Relaxed crystal structures

GaCrV2O6 (P1), relaxed in r2SCAN+U:
{"group": "P1", "cell": {"a": 4.996, "b": 5.007, "c": 5.381, "alpha": 117.11, "beta": 90.84, "gamma": 119.1}, "sites": [["Ga", "1a", 0, 0, 0], ["Cr", "1a", 0.2057, 0.4179, 0.611], ["V", "1a", 0.5095, 0.0181, 0.5212], ["V", "1a", 0.7087, 0.4252, 0.1287], ["O", "1a", 0.1177, 0.9317, 0.3252], ["O", "1a", 0.2985, 0.9124, 0.8255], ["O", "1a", 0.4278, 0.5395, 0.3309], ["O", "1a", 0.6144, 0.5278, 0.8244], ["O", "1a", 0.8158, 0.2254, 0.3172], ["O", "1a", 0.9208, 0.2263, 0.8247]]}

ScCrV2O6 (R3), relaxed in r2SCAN+U:
{"group": "R3", "cell": {"a": 5.099, "c": 13.861}, "sites": [["V", "3a", 0, 0, 0.349], ["V", "3a", 0, 0, 0.6492], ["Cr", "3a", 0, 0, 0.1476], ["Sc", "3a", 0, 0, 0.8557], ["O", "9b", 0.2857, -0.0186, 0.2461], ["O", "9b", 0.6872, 0.9915, 0.7451]]}

ScCrV2O6 (Ibca), relaxed in r2SCAN+U:
{"group": "Ibca", "cell": {"a": 9.503, "b": 9.465, "c": 9.473}, "sites": [["Cr", "8b", 0.25, 0.25, 0.25], ["Sc", "8c", 0.4648, 0, 0.25], ["V", "8d", 0.25, 0.465, 0], ["V", "8e", 0, 0.25, 0.4667], ["O", "16f", 0.3883, 0.1605, 0.3822], ["O", "16f", 0.3744, 0.3898, 0.153], ["O", "16f", 0.1539, 0.3786, 0.3935]]}

ScCrV2O6 (P1), relaxed in r2SCAN+U:
{"group": "P1", "cell": {"a": 5.076, "b": 5.088, "c": 5.47, "alpha": 90.7, "beta": 117.24, "gamma": 119.34}, "sites": [["Sc", "1a", 0, 0, 0], ["Cr", "1a", 0.9767, 0.49, 0.4683], ["V", "1a", 0.5745, 0.2933, 0.8683], ["V", "1a", 0.5851, 0.7992, 0.3888], ["O", "1a", 0.0802, 0.891, 0.6669], ["O", "1a", 0.0946, 0.6877, 0.1858], ["O", "1a", 0.4635, 0.575, 0.6787], ["O", "1a", 0.4948, 0.4117, 0.1834], ["O", "1a", 0.7669, 0.0966, 0.1742], ["O", "1a", 0.7726, 0.1966, 0.6693]]}
